Relaxed surfaces of Nd2Ru5B4 (Fmmm)

Miller indices refer to the conventional cell with roughly a = 5.5 Å, b = 9.8 Å, c = 11.5 Å. A slab's termination, or an adsorbate's site, needn't be the most stable one. Unless it was free, the lattice is the bulk crystal's, which may come from another functional.

A (010) slab (16 B, 8 Nd and 20 Ru atoms), relaxed in RPBE:
44
Lattice="5.5743 0 0 0 11.6186 0 0 0 25.3717" pbc="T T F"
Ru 2.787 5.809 7.758
Nd 0 4.115 8.017
Nd 0 7.503 8.017
B 2.787 4.358 9.242
B 2.787 7.261 9.242
B 0 1.464 9.741
B 0 10.154 9.741
Ru 1.426 2.899 10.153
Ru 4.148 2.899 10.153
Ru 1.417 5.809 10.238
Ru 4.157 5.809 10.238
Ru 1.426 8.719 10.153
Ru 4.148 8.719 10.153
Ru 1.393 0 10.344
Ru 4.181 0 10.344
B 2.787 1.533 11.038
B 0 4.281 11.017
B 0 7.337 11.017
B 2.787 10.085 11.038
Ru 0 5.809 12.627
Ru 2.787 0 12.745
Nd 0 1.679 12.691
Nd 2.787 4.13 12.68
Nd 2.787 7.488 12.68
Nd 0 9.94 12.691
B 0 4.276 14.334
B 0 7.343 14.334
B 2.787 1.528 14.354
B 2.787 10.091 14.354
Ru 1.394 5.809 15.028
Ru 4.181 5.809 15.028
Ru 1.37 0 15.134
Ru 4.204 0 15.134
Ru 1.361 2.91 15.219
Ru 4.213 2.91 15.219
Ru 1.361 8.709 15.219
Ru 4.213 8.709 15.219
B 2.787 4.345 15.63
B 2.787 7.274 15.63
B 0 1.452 16.13
B 0 10.167 16.13
Nd 2.787 1.694 17.354
Nd 2.787 9.925 17.354
Ru 0 0 17.613

A (010) slab with H added as an adsorbate (16 B, 1 H, 8 Nd and 20 Ru atoms), relaxed in RPBE with the first 25 atoms held:
45
Lattice="5.5743 0 0 0 11.6186 0 0 0 25.3717" pbc="T T F"
Ru 2.787 5.809 6.508
Nd 0 4.115 6.767
Nd 0 7.503 6.767
B 2.787 4.358 7.992
B 2.787 7.261 7.992
B 0 1.464 8.491
B 0 10.154 8.491
Ru 1.426 2.899 8.903
Ru 4.148 2.899 8.903
Ru 1.426 8.719 8.903
Ru 4.148 8.719 8.903
Ru 1.417 5.809 8.988
Ru 4.157 5.809 8.988
Ru 1.393 0 9.094
Ru 4.181 0 9.094
B 2.787 1.533 9.788
B 0 4.281 9.767
B 0 7.337 9.767
B 2.787 10.085 9.788
Nd 0 1.679 11.441
Nd 2.787 4.13 11.43
Ru 0 5.809 11.377
Nd 2.787 7.488 11.43
Nd 0 9.94 11.441
Ru 2.787 0 11.495
B 2.71 1.533 13.113
B 5.512 4.28 13.098
B 5.512 7.338 13.098
B 2.71 10.086 13.113
Ru 1.356 5.809 13.7
Ru 4.155 0 13.824
Ru 4.136 5.809 13.852
Ru 1.349 0 13.991
Ru 1.312 2.917 13.964
Ru 4.159 2.903 13.966
Ru 1.312 8.701 13.964
Ru 4.159 8.715 13.966
B 2.732 4.342 14.391
B 2.732 7.277 14.391
B 5.516 1.442 14.858
B 5.516 10.176 14.858
Nd 2.832 1.699 16.148
Nd 2.832 9.92 16.148
Ru 5.377 0 16.372
H 4.158 0 17.653

A (010) slab (16 B, 8 Nd and 20 Ru atoms), relaxed in r2SCAN:
44
Lattice="5.5322 0 0 0 11.5433 0 0 0 25.2285" pbc="T T F"
Ru 2.766 5.772 7.755
Nd 0 4.101 8.016
Nd 0 7.443 8.016
B 2.766 4.331 9.226
B 2.766 7.212 9.226
B 0 1.455 9.703
B 0 10.089 9.703
Ru 1.413 2.879 10.118
Ru 4.119 2.879 10.118
Ru 1.413 8.665 10.118
Ru 4.119 8.665 10.118
Ru 1.406 5.772 10.201
Ru 4.126 5.772 10.201
Ru 1.38 0 10.298
Ru 4.152 0 10.298
B 2.766 1.519 10.97
B 0 4.252 10.974
B 0 7.291 10.974
B 2.766 10.024 10.97
Nd 0 1.655 12.629
Nd 2.766 4.116 12.6
Ru 0 5.772 12.563
Nd 2.766 7.427 12.6
Nd 0 9.888 12.629
Ru 2.766 0 12.665
B 2.766 1.519 14.255
B 0 4.253 14.258
B 0 7.291 14.258
B 2.766 10.024 14.255
Ru 1.386 5.772 14.931
Ru 4.147 5.772 14.931
Ru 1.36 0 15.028
Ru 4.172 0 15.028
Ru 1.353 2.893 15.111
Ru 4.179 2.893 15.111
Ru 1.353 8.65 15.111
Ru 4.179 8.65 15.111
B 2.766 4.317 15.525
B 2.766 7.226 15.525
B 0 1.44 16.003
B 0 10.103 16.003
Nd 2.766 1.671 17.212
Nd 2.766 9.872 17.212
Ru 0 0 17.474

A (010) slab with H added as an adsorbate (32 B, 1 H, 16 Nd and 40 Ru atoms), relaxed in r2SCAN with the first 50 atoms held:
89
Lattice="11.0645 0 0 0 11.5433 0 0 0 25.2285" pbc="T T F"
Ru 2.766 5.772 6.505
Ru 8.298 5.772 6.505
Nd 0 4.101 6.766
Nd 5.532 4.101 6.766
Nd 0 7.443 6.766
Nd 5.532 7.443 6.766
B 2.766 4.331 7.976
B 8.298 4.331 7.976
B 2.766 7.212 7.976
B 8.298 7.212 7.976
B 0 1.455 8.453
B 5.532 1.455 8.453
B 0 10.089 8.453
B 5.532 10.089 8.453
Ru 1.413 2.879 8.868
Ru 4.119 2.879 8.868
Ru 6.945 2.879 8.868
Ru 9.652 2.879 8.868
Ru 1.413 8.665 8.868
Ru 4.119 8.665 8.868
Ru 6.945 8.665 8.868
Ru 9.652 8.665 8.868
Ru 1.38 0 9.048
Ru 4.152 0 9.048
Ru 6.913 0 9.048
Ru 9.684 0 9.048
Ru 1.406 5.772 8.951
Ru 4.126 5.772 8.951
Ru 6.938 5.772 8.951
Ru 9.658 5.772 8.951
B 2.766 1.519 9.72
B 8.298 1.519 9.72
B 0 4.252 9.724
B 5.532 4.252 9.724
B 0 7.291 9.724
B 5.532 7.291 9.724
B 2.766 10.024 9.72
B 8.298 10.024 9.72
Nd 2.766 4.116 11.35
Nd 8.298 4.116 11.35
Ru 0 5.772 11.313
Ru 5.532 5.772 11.313
Nd 2.766 7.427 11.35
Nd 8.298 7.427 11.35
Ru 2.766 0 11.415
Ru 8.298 0 11.415
Nd 0 1.655 11.379
Nd 5.532 1.655 11.379
Nd 0 9.888 11.379
Nd 5.532 9.888 11.379
B 2.692 1.522 13.009
B 8.247 1.52 13.011
B 10.989 4.249 13.02
B 5.455 4.261 13.015
B 5.455 7.283 13.015
B 10.989 7.295 13.02
B 2.692 10.021 13.009
B 8.247 10.023 13.011
Ru 1.336 5.772 13.615
Ru 6.874 5.772 13.614
Ru 4.123 0 13.73
Ru 9.632 5.772 13.744
Ru 1.326 0 13.822
Ru 6.858 0 13.813
Ru 9.658 0 13.769
Ru 6.834 2.906 13.848
Ru 4.095 5.772 13.751
Ru 6.834 8.637 13.848
Ru 1.3 2.897 13.851
Ru 4.122 2.888 13.857
Ru 9.657 2.885 13.884
Ru 1.3 8.646 13.851
Ru 4.122 8.655 13.857
Ru 9.657 8.658 13.884
B 2.704 4.312 14.282
B 8.241 4.318 14.288
B 2.704 7.231 14.282
B 8.241 7.225 14.288
B 5.476 1.425 14.717
B 5.476 10.118 14.717
B 11.01 1.446 14.761
B 11.01 10.097 14.761
Nd 2.802 1.67 16.001
Nd 8.202 1.667 15.967
Nd 2.802 9.873 16.001
Nd 8.202 9.876 15.967
Ru 5.39 0 16.226
Ru 11.009 0 16.22
H 4.182 0 17.494

A (010) slab with H added as an adsorbate (32 B, 1 H, 16 Nd and 40 Ru atoms), relaxed in r2SCAN with the first 50 atoms held:
89
Lattice="11.0645 0 0 0 11.5433 0 0 0 25.2285" pbc="T T F"
Ru 2.766 5.772 6.505
Ru 8.298 5.772 6.505
Nd 0 4.101 6.766
Nd 5.532 4.101 6.766
Nd 0 7.443 6.766
Nd 5.532 7.443 6.766
B 2.766 4.331 7.976
B 8.298 4.331 7.976
B 2.766 7.212 7.976
B 8.298 7.212 7.976
B 0 1.455 8.453
B 5.532 1.455 8.453
B 0 10.089 8.453
B 5.532 10.089 8.453
Ru 1.413 2.879 8.868
Ru 4.119 2.879 8.868
Ru 6.945 2.879 8.868
Ru 9.652 2.879 8.868
Ru 1.413 8.665 8.868
Ru 4.119 8.665 8.868
Ru 6.945 8.665 8.868
Ru 9.652 8.665 8.868
Ru 1.38 0 9.048
Ru 4.152 0 9.048
Ru 6.913 0 9.048
Ru 9.684 0 9.048
Ru 1.406 5.772 8.951
Ru 4.126 5.772 8.951
Ru 6.938 5.772 8.951
Ru 9.658 5.772 8.951
B 2.766 1.519 9.72
B 8.298 1.519 9.72
B 0 4.252 9.724
B 5.532 4.252 9.724
B 0 7.291 9.724
B 5.532 7.291 9.724
B 2.766 10.024 9.72
B 8.298 10.024 9.72
Nd 2.766 4.116 11.35
Nd 8.298 4.116 11.35
Ru 0 5.772 11.313
Ru 5.532 5.772 11.313
Nd 2.766 7.427 11.35
Nd 8.298 7.427 11.35
Ru 2.766 0 11.415
Ru 8.298 0 11.415
Nd 0 1.655 11.379
Nd 5.532 1.655 11.379
Nd 0 9.888 11.379
Nd 5.532 9.888 11.379
B 2.784 1.521 13.011
B 8.281 1.521 13.011
B 5.532 4.243 13.029
B 0 4.262 13.003
B 0 7.279 13.002
B 5.532 7.302 13.03
B 2.784 10.023 13.011
B 8.28 10.023 13.011
Ru 1.391 5.771 13.678
Ru 4.149 5.772 13.677
Ru 6.916 5.772 13.677
Ru 9.673 5.771 13.678
Ru 1.369 0.001 13.768
Ru 4.166 -0.001 13.804
Ru 6.899 -0.001 13.804
Ru 9.695 0.001 13.768
Ru 1.357 2.899 13.842
Ru 9.707 2.899 13.842
Ru 1.357 8.644 13.839
Ru 9.707 8.644 13.839
Ru 4.178 2.89 13.882
Ru 6.886 2.89 13.882
Ru 4.178 8.654 13.882
Ru 6.887 8.654 13.882
B 2.769 4.316 14.287
B 8.296 4.316 14.287
B 2.768 7.228 14.287
B 8.296 7.228 14.287
B 0 1.442 14.697
B 0 10.1 14.697
B 5.532 1.448 14.779
B 5.532 10.095 14.778
Nd 2.671 1.662 15.987
Nd 8.393 1.662 15.987
Nd 2.658 9.876 15.99
Nd 8.407 9.876 15.99
Ru 5.532 -0.001 16.224
Ru 0 11.536 16.215
H 0 11.498 17.911

A (010) slab with CH3 added as an adsorbate (32 B, 1 C, 3 H, 16 Nd and 40 Ru atoms), relaxed in r2SCAN with the first 50 atoms held:
92
Lattice="11.0645 0 0 0 11.5433 0 0 0 25.2285" pbc="T T F"
Ru 2.766 5.772 6.505
Ru 8.298 5.772 6.505
Nd 0 4.101 6.766
Nd 5.532 4.101 6.766
Nd 0 7.443 6.766
Nd 5.532 7.443 6.766
B 2.766 4.331 7.976
B 8.298 4.331 7.976
B 2.766 7.212 7.976
B 8.298 7.212 7.976
B 0 1.455 8.453
B 5.532 1.455 8.453
B 0 10.089 8.453
B 5.532 10.089 8.453
Ru 1.413 2.879 8.868
Ru 4.119 2.879 8.868
Ru 6.945 2.879 8.868
Ru 9.652 2.879 8.868
Ru 1.413 8.665 8.868
Ru 4.119 8.665 8.868
Ru 6.945 8.665 8.868
Ru 9.652 8.665 8.868
Ru 1.38 0 9.048
Ru 4.152 0 9.048
Ru 6.913 0 9.048
Ru 9.684 0 9.048
Ru 1.406 5.772 8.951
Ru 4.126 5.772 8.951
Ru 6.938 5.772 8.951
Ru 9.658 5.772 8.951
B 2.766 1.519 9.72
B 8.298 1.519 9.72
B 0 4.252 9.724
B 5.532 4.252 9.724
B 0 7.291 9.724
B 5.532 7.291 9.724
B 2.766 10.024 9.72
B 8.298 10.024 9.72
Nd 2.766 4.116 11.35
Nd 8.298 4.116 11.35
Ru 0 5.772 11.313
Ru 5.532 5.772 11.313
Nd 2.766 7.427 11.35
Nd 8.298 7.427 11.35
Ru 2.766 0 11.415
Ru 8.298 0 11.415
Nd 0 1.655 11.379
Nd 5.532 1.655 11.379
Nd 0 9.888 11.379
Nd 5.532 9.888 11.379
B 2.696 1.521 13.004
B 8.247 1.519 13.009
B 5.445 4.263 13.016
B 10.979 4.254 13.018
B 5.445 7.281 13.018
B 10.979 7.289 13.018
B 2.696 10.021 13.003
B 8.246 10.024 13.008
Ru 1.336 5.772 13.605
Ru 6.871 5.772 13.604
Ru 4.119 -0.001 13.752
Ru 6.856 0 13.808
Ru 9.652 0 13.778
Ru 1.297 2.9 13.843
Ru 6.83 2.907 13.841
Ru 4.095 5.771 13.766
Ru 9.629 5.772 13.761
Ru 1.297 8.643 13.844
Ru 6.831 8.636 13.843
Ru 1.324 11.542 13.817
Ru 4.121 2.885 13.862
Ru 9.655 2.885 13.881
Ru 4.121 8.658 13.863
Ru 9.655 8.658 13.88
B 2.7 4.311 14.281
B 8.236 4.317 14.283
B 2.7 7.232 14.283
B 8.236 7.226 14.284
B 5.479 1.425 14.726
B 5.479 10.118 14.728
B 11.012 1.447 14.757
B 11.012 10.095 14.756
Nd 2.756 1.666 15.982
Nd 8.185 1.667 15.962
Nd 2.756 9.878 15.983
Nd 8.191 9.879 15.961
Ru 5.378 0 16.244
Ru 10.997 -0.001 16.219
C 4.232 11.522 18.069
H 3.117 11.509 18.155
H 4.551 10.639 18.644
H 4.532 0.837 18.689

A (010) slab with CH3 added as an adsorbate (32 B, 1 C, 3 H, 16 Nd and 40 Ru atoms), relaxed in r2SCAN with the first 50 atoms held:
92
Lattice="11.0645 0 0 0 11.5433 0 0 0 25.2285" pbc="T T F"
Ru 2.766 5.772 6.505
Ru 8.298 5.772 6.505
Nd 0 4.101 6.766
Nd 5.532 4.101 6.766
Nd 0 7.443 6.766
Nd 5.532 7.443 6.766
B 2.766 4.331 7.976
B 8.298 4.331 7.976
B 2.766 7.212 7.976
B 8.298 7.212 7.976
B 0 1.455 8.453
B 5.532 1.455 8.453
B 0 10.089 8.453
B 5.532 10.089 8.453
Ru 1.413 2.879 8.868
Ru 4.119 2.879 8.868
Ru 6.945 2.879 8.868
Ru 9.652 2.879 8.868
Ru 1.413 8.665 8.868
Ru 4.119 8.665 8.868
Ru 6.945 8.665 8.868
Ru 9.652 8.665 8.868
Ru 1.38 0 9.048
Ru 4.152 0 9.048
Ru 6.913 0 9.048
Ru 9.684 0 9.048
Ru 1.406 5.772 8.951
Ru 4.126 5.772 8.951
Ru 6.938 5.772 8.951
Ru 9.658 5.772 8.951
B 2.766 1.519 9.72
B 8.298 1.519 9.72
B 0 4.252 9.724
B 5.532 4.252 9.724
B 0 7.291 9.724
B 5.532 7.291 9.724
B 2.766 10.024 9.72
B 8.298 10.024 9.72
Nd 2.766 4.116 11.35
Nd 8.298 4.116 11.35
Ru 0 5.772 11.313
Ru 5.532 5.772 11.313
Nd 2.766 7.427 11.35
Nd 8.298 7.427 11.35
Ru 2.766 0 11.415
Ru 8.298 0 11.415
Nd 0 1.655 11.379
Nd 5.532 1.655 11.379
Nd 0 9.888 11.379
Nd 5.532 9.888 11.379
B 2.773 1.521 13.008
B 8.292 1.521 13.008
B 5.532 4.249 13.03
B 0 4.261 13.006
B 0 7.284 13.009
B 5.532 7.291 13.026
B 2.771 10.024 13.007
B 8.293 10.024 13.007
Ru 1.388 5.772 13.684
Ru 4.146 5.771 13.675
Ru 6.918 5.771 13.675
Ru 9.676 5.772 13.684
Ru 4.162 0.002 13.797
Ru 6.902 0.002 13.797
Ru 1.355 2.898 13.849
Ru 9.71 2.898 13.849
Ru 1.37 11.542 13.788
Ru 9.694 11.542 13.788
Ru 4.177 2.891 13.873
Ru 6.887 2.891 13.873
Ru 1.355 8.648 13.852
Ru 9.709 8.648 13.852
Ru 4.178 8.651 13.869
Ru 6.887 8.651 13.869
B 2.767 4.315 14.285
B 8.298 4.315 14.285
B 2.767 7.229 14.277
B 8.298 7.229 14.277
B 0 1.439 14.73
B 0 10.107 14.726
B 5.532 1.446 14.764
B 5.532 10.098 14.763
Nd 2.696 1.671 15.973
Nd 8.368 1.671 15.973
Nd 2.723 9.875 15.967
Nd 8.342 9.875 15.967
Ru 5.532 -0.001 16.222
Ru 0 0.012 16.25
C 0 0.038 18.384
H 0.875 0.521 18.84
H 10.19 0.521 18.84
H 0 10.547 18.759

A (010) slab with N added as an adsorbate (32 B, 1 N, 16 Nd and 40 Ru atoms), relaxed in r2SCAN with the first 50 atoms held:
89
Lattice="11.0645 0 0 0 11.5433 0 0 0 25.2285" pbc="T T F"
Ru 2.766 5.772 6.505
Ru 8.298 5.772 6.505
Nd 0 4.101 6.766
Nd 5.532 4.101 6.766
Nd 0 7.443 6.766
Nd 5.532 7.443 6.766
B 2.766 4.331 7.976
B 8.298 4.331 7.976
B 2.766 7.212 7.976
B 8.298 7.212 7.976
B 0 1.455 8.453
B 5.532 1.455 8.453
B 0 10.089 8.453
B 5.532 10.089 8.453
Ru 1.413 2.879 8.868
Ru 4.119 2.879 8.868
Ru 6.945 2.879 8.868
Ru 9.652 2.879 8.868
Ru 1.413 8.665 8.868
Ru 4.119 8.665 8.868
Ru 6.945 8.665 8.868
Ru 9.652 8.665 8.868
Ru 1.38 0 9.048
Ru 4.152 0 9.048
Ru 6.913 0 9.048
Ru 9.684 0 9.048
Ru 1.406 5.772 8.951
Ru 4.126 5.772 8.951
Ru 6.938 5.772 8.951
Ru 9.658 5.772 8.951
B 2.766 1.519 9.72
B 8.298 1.519 9.72
B 0 4.252 9.724
B 5.532 4.252 9.724
B 0 7.291 9.724
B 5.532 7.291 9.724
B 2.766 10.024 9.72
B 8.298 10.024 9.72
Nd 2.766 4.116 11.35
Nd 8.298 4.116 11.35
Ru 0 5.772 11.313
Ru 5.532 5.772 11.313
Nd 2.766 7.427 11.35
Nd 8.298 7.427 11.35
Ru 2.766 0 11.415
Ru 8.298 0 11.415
Nd 0 1.655 11.379
Nd 5.532 1.655 11.379
Nd 0 9.888 11.379
Nd 5.532 9.888 11.379
B 2.836 1.513 13.027
B 8.37 1.523 13.007
B 0.07 4.241 13.01
B 5.584 4.261 13.014
B 0.07 7.302 13.01
B 5.584 7.283 13.013
B 2.836 10.031 13.028
B 8.37 10.02 13.008
Ru 4.171 5.772 13.6
Ru 9.722 5.772 13.602
Ru 6.939 0 13.743
Ru 1.401 0 13.772
Ru 4.208 0 13.809
Ru 9.732 0 13.815
Ru 1.403 2.884 13.849
Ru 6.941 2.901 13.825
Ru 1.418 5.772 13.766
Ru 6.952 5.772 13.76
Ru 6.941 8.643 13.825
Ru 1.403 8.659 13.849
Ru 4.225 2.896 13.872
Ru 9.758 2.896 13.866
Ru 4.224 8.648 13.872
Ru 9.758 8.648 13.865
B 2.81 4.311 14.288
B 8.352 4.321 14.274
B 2.81 7.233 14.288
B 8.352 7.223 14.274
B 0.055 1.44 14.742
B 5.609 1.469 14.735
B 0.055 10.103 14.741
B 5.609 10.074 14.735
Nd 8.242 1.68 15.988
Nd 8.242 9.862 15.989
Nd 2.753 1.69 16.1
Nd 2.753 9.853 16.101
Ru 5.517 0 16.201
Ru 11.063 0 16.217
N 4.014 0 17.211

A (010) slab with N added as an adsorbate (32 B, 1 N, 16 Nd and 40 Ru atoms), relaxed in r2SCAN with the first 50 atoms held:
89
Lattice="11.0645 0 0 0 11.5433 0 0 0 25.2285" pbc="T T F"
Ru 2.766 5.772 6.505
Ru 8.298 5.772 6.505
Nd 0 4.101 6.766
Nd 5.532 4.101 6.766
Nd 0 7.443 6.766
Nd 5.532 7.443 6.766
B 2.766 4.331 7.976
B 8.298 4.331 7.976
B 2.766 7.212 7.976
B 8.298 7.212 7.976
B 0 1.455 8.453
B 5.532 1.455 8.453
B 0 10.089 8.453
B 5.532 10.089 8.453
Ru 1.413 2.879 8.868
Ru 4.119 2.879 8.868
Ru 6.945 2.879 8.868
Ru 9.652 2.879 8.868
Ru 1.413 8.665 8.868
Ru 4.119 8.665 8.868
Ru 6.945 8.665 8.868
Ru 9.652 8.665 8.868
Ru 1.38 0 9.048
Ru 4.152 0 9.048
Ru 6.913 0 9.048
Ru 9.684 0 9.048
Ru 1.406 5.772 8.951
Ru 4.126 5.772 8.951
Ru 6.938 5.772 8.951
Ru 9.658 5.772 8.951
B 2.766 1.519 9.72
B 8.298 1.519 9.72
B 0 4.252 9.724
B 5.532 4.252 9.724
B 0 7.291 9.724
B 5.532 7.291 9.724
B 2.766 10.024 9.72
B 8.298 10.024 9.72
Nd 2.766 4.116 11.35
Nd 8.298 4.116 11.35
Ru 0 5.772 11.313
Ru 5.532 5.772 11.313
Nd 2.766 7.427 11.35
Nd 8.298 7.427 11.35
Ru 2.766 0 11.415
Ru 8.298 0 11.415
Nd 0 1.655 11.379
Nd 5.532 1.655 11.379
Nd 0 9.888 11.379
Nd 5.532 9.888 11.379
B 8.298 1.511 13
B 0.041 4.232 12.992
B 5.491 4.232 12.992
B 0.041 7.312 12.992
B 5.491 7.312 12.992
B 8.298 10.032 13
B 2.766 1.566 13.069
B 2.766 9.977 13.069
Ru 1.303 5.772 13.687
Ru 4.229 5.772 13.687
Ru 6.912 5.772 13.661
Ru 9.685 5.772 13.661
Ru 1.364 0 13.786
Ru 4.168 0 13.786
Ru 6.884 0 13.762
Ru 9.713 0 13.762
Ru 6.879 2.893 13.837
Ru 9.717 2.893 13.837
Ru 6.879 8.651 13.837
Ru 9.717 8.651 13.837
Ru 1.367 2.935 13.96
Ru 4.166 2.935 13.96
Ru 1.367 8.608 13.96
Ru 4.166 8.608 13.96
B 8.298 4.321 14.228
B 8.298 7.222 14.228
B 2.766 4.407 14.681
B 2.766 7.137 14.681
B 0.008 1.455 14.754
B 5.524 1.455 14.754
B 0.008 10.088 14.754
B 5.524 10.088 14.754
N 2.766 5.772 15.176
Nd 8.298 1.678 15.947
Nd 8.298 9.865 15.947
Nd 2.766 1.634 16.015
Nd 2.766 9.91 16.015
Ru 5.549 0 16.217
Ru 11.048 0 16.217

A (010) slab with O added as an adsorbate (32 B, 16 Nd, 1 O and 40 Ru atoms), relaxed in r2SCAN with the first 50 atoms held:
89
Lattice="11.0645 0 0 0 11.5433 0 0 0 25.2285" pbc="T T F"
Ru 2.766 5.772 6.505
Ru 8.298 5.772 6.505
Nd 0 4.101 6.766
Nd 5.532 4.101 6.766
Nd 0 7.443 6.766
Nd 5.532 7.443 6.766
B 2.766 4.331 7.976
B 8.298 4.331 7.976
B 2.766 7.212 7.976
B 8.298 7.212 7.976
B 0 1.455 8.453
B 5.532 1.455 8.453
B 0 10.089 8.453
B 5.532 10.089 8.453
Ru 1.413 2.879 8.868
Ru 4.119 2.879 8.868
Ru 6.945 2.879 8.868
Ru 9.652 2.879 8.868
Ru 1.413 8.665 8.868
Ru 4.119 8.665 8.868
Ru 6.945 8.665 8.868
Ru 9.652 8.665 8.868
Ru 1.38 0 9.048
Ru 4.152 0 9.048
Ru 6.913 0 9.048
Ru 9.684 0 9.048
Ru 1.406 5.772 8.951
Ru 4.126 5.772 8.951
Ru 6.938 5.772 8.951
Ru 9.658 5.772 8.951
B 2.766 1.519 9.72
B 8.298 1.519 9.72
B 0 4.252 9.724
B 5.532 4.252 9.724
B 0 7.291 9.724
B 5.532 7.291 9.724
B 2.766 10.024 9.72
B 8.298 10.024 9.72
Nd 2.766 4.116 11.35
Nd 8.298 4.116 11.35
Ru 0 5.772 11.313
Ru 5.532 5.772 11.313
Nd 2.766 7.427 11.35
Nd 8.298 7.427 11.35
Ru 2.766 0 11.415
Ru 8.298 0 11.415
Nd 0 1.655 11.379
Nd 5.532 1.655 11.379
Nd 0 9.888 11.379
Nd 5.532 9.888 11.379
B 2.78 1.513 13.023
B 8.315 1.523 12.999
B 11.056 4.245 13.003
B 5.5 4.255 13.031
B 5.5 7.288 13.031
B 11.056 7.299 13.003
B 2.78 10.03 13.023
B 8.315 10.02 12.999
Ru 1.371 5.772 13.7
Ru 4.121 5.772 13.66
Ru 6.902 5.772 13.687
Ru 9.671 5.772 13.669
Ru 1.364 0 13.792
Ru 4.156 0 13.803
Ru 6.909 0 13.765
Ru 9.693 0 13.799
Ru 1.348 2.888 13.834
Ru 6.887 2.904 13.832
Ru 6.887 8.639 13.832
Ru 1.348 8.656 13.834
Ru 4.168 2.882 13.9
Ru 9.704 2.889 13.867
Ru 4.168 8.662 13.9
Ru 9.704 8.654 13.867
B 2.747 4.305 14.291
B 8.293 4.321 14.269
B 2.747 7.238 14.291
B 8.293 7.223 14.269
B 5.561 1.433 14.725
B 11.062 1.445 14.738
B 5.561 10.11 14.725
B 11.062 10.098 14.738
Nd 8.169 1.665 15.974
Nd 8.169 9.878 15.974
Nd 2.638 1.674 16.109
Nd 2.638 9.869 16.109
Ru 5.429 0 16.193
Ru 11.009 0 16.215
O 3.776 0 17.249

A (010) slab (24 B, 12 Nd and 30 Ru atoms), relaxed in r2SCAN:
66
Lattice="5.5322 0 0 0 11.5433 0 0 0 30.0828" pbc="T T F"
Ru 2.766 5.772 7.779
Nd 0 4.092 8.002
Nd 0 7.451 8.002
B 2.766 4.331 9.245
B 2.766 7.212 9.245
B 0 1.453 9.677
B 0 10.09 9.677
Ru 1.411 2.879 10.108
Ru 4.122 2.879 10.108
Ru 1.411 8.665 10.108
Ru 4.122 8.665 10.108
Ru 1.393 5.772 10.206
Ru 4.14 5.772 10.206
Ru 1.378 0 10.292
Ru 4.154 0 10.292
B 2.766 1.516 10.947
B 2.766 10.027 10.947
B 0 4.234 10.966
B 0 7.31 10.966
Ru 2.766 0 12.647
Nd 0 1.645 12.62
Nd 2.766 4.126 12.616
Ru 0 5.772 12.574
Nd 2.766 7.418 12.616
Nd 0 9.898 12.62
B 2.766 1.487 14.247
B 0 4.268 14.213
B 0 7.275 14.213
B 2.766 10.057 14.247
Ru 1.364 0 15.046
Ru 4.169 0 15.046
Ru 1.381 2.886 15.041
Ru 4.151 2.886 15.041
Ru 1.364 5.772 15.037
Ru 4.169 5.772 15.037
Ru 1.381 8.658 15.041
Ru 4.151 8.658 15.041
B 2.766 4.285 15.835
B 2.766 7.258 15.835
B 0 1.503 15.87
B 0 10.04 15.87
Ru 2.766 5.772 17.436
Ru 0 0 17.508
Nd 2.766 1.646 17.467
Nd 0 4.127 17.463
Nd 0 7.417 17.463
Nd 2.766 9.897 17.467
B 0 1.538 19.117
B 2.766 4.256 19.135
B 2.766 7.288 19.135
B 0 10.005 19.117
Ru 1.378 5.772 19.791
Ru 4.154 5.772 19.791
Ru 1.393 0 19.877
Ru 4.14 0 19.877
Ru 1.411 2.893 19.975
Ru 4.122 2.893 19.975
Ru 1.411 8.65 19.975
Ru 4.122 8.65 19.975
B 0 4.319 20.406
B 0 7.225 20.406
B 2.766 1.441 20.838
B 2.766 10.103 20.838
Nd 0 1.68 22.08
Nd 0 9.864 22.08
Ru 2.766 0 22.304

A (010) slab (12 B, 6 Nd and 15 Ru atoms), relaxed in r2SCAN with the first 11 atoms held:
33
Lattice="5.5322 0 0 2.7661 5.7717 0 0 0 28.4571" pbc="T T F"
Ru 2.766 0 12.614
Nd 5.532 1.637 12.614
Nd 2.766 4.135 12.614
B 2.766 1.502 14.24
B 5.532 4.27 14.24
Ru 1.383 0 15.041
Ru 4.149 0 15.041
Ru 1.383 2.886 15.041
Ru 4.149 2.886 15.041
B 5.532 1.502 15.843
B 2.766 4.27 15.843
Ru 0 0 7.78
Nd 2.766 1.597 7.981
Nd 5.532 4.174 7.981
B 5.532 1.466 9.256
B 2.766 4.305 9.256
Ru 1.383 2.886 10.119
Ru 4.149 2.886 10.119
Ru 1.369 0 10.221
Ru 4.163 0 10.221
B 2.766 1.493 10.974
B 5.532 4.278 10.974
Ru 0 0 17.451
Nd 2.766 1.655 17.483
Nd 5.532 4.117 17.483
B 5.532 1.577 19.144
B 2.766 4.194 19.144
Ru 1.375 0 19.799
Ru 4.157 0 19.799
Ru 1.383 2.886 19.989
Ru 4.149 2.886 19.989
B 2.766 1.42 20.429
B 5.532 4.351 20.429
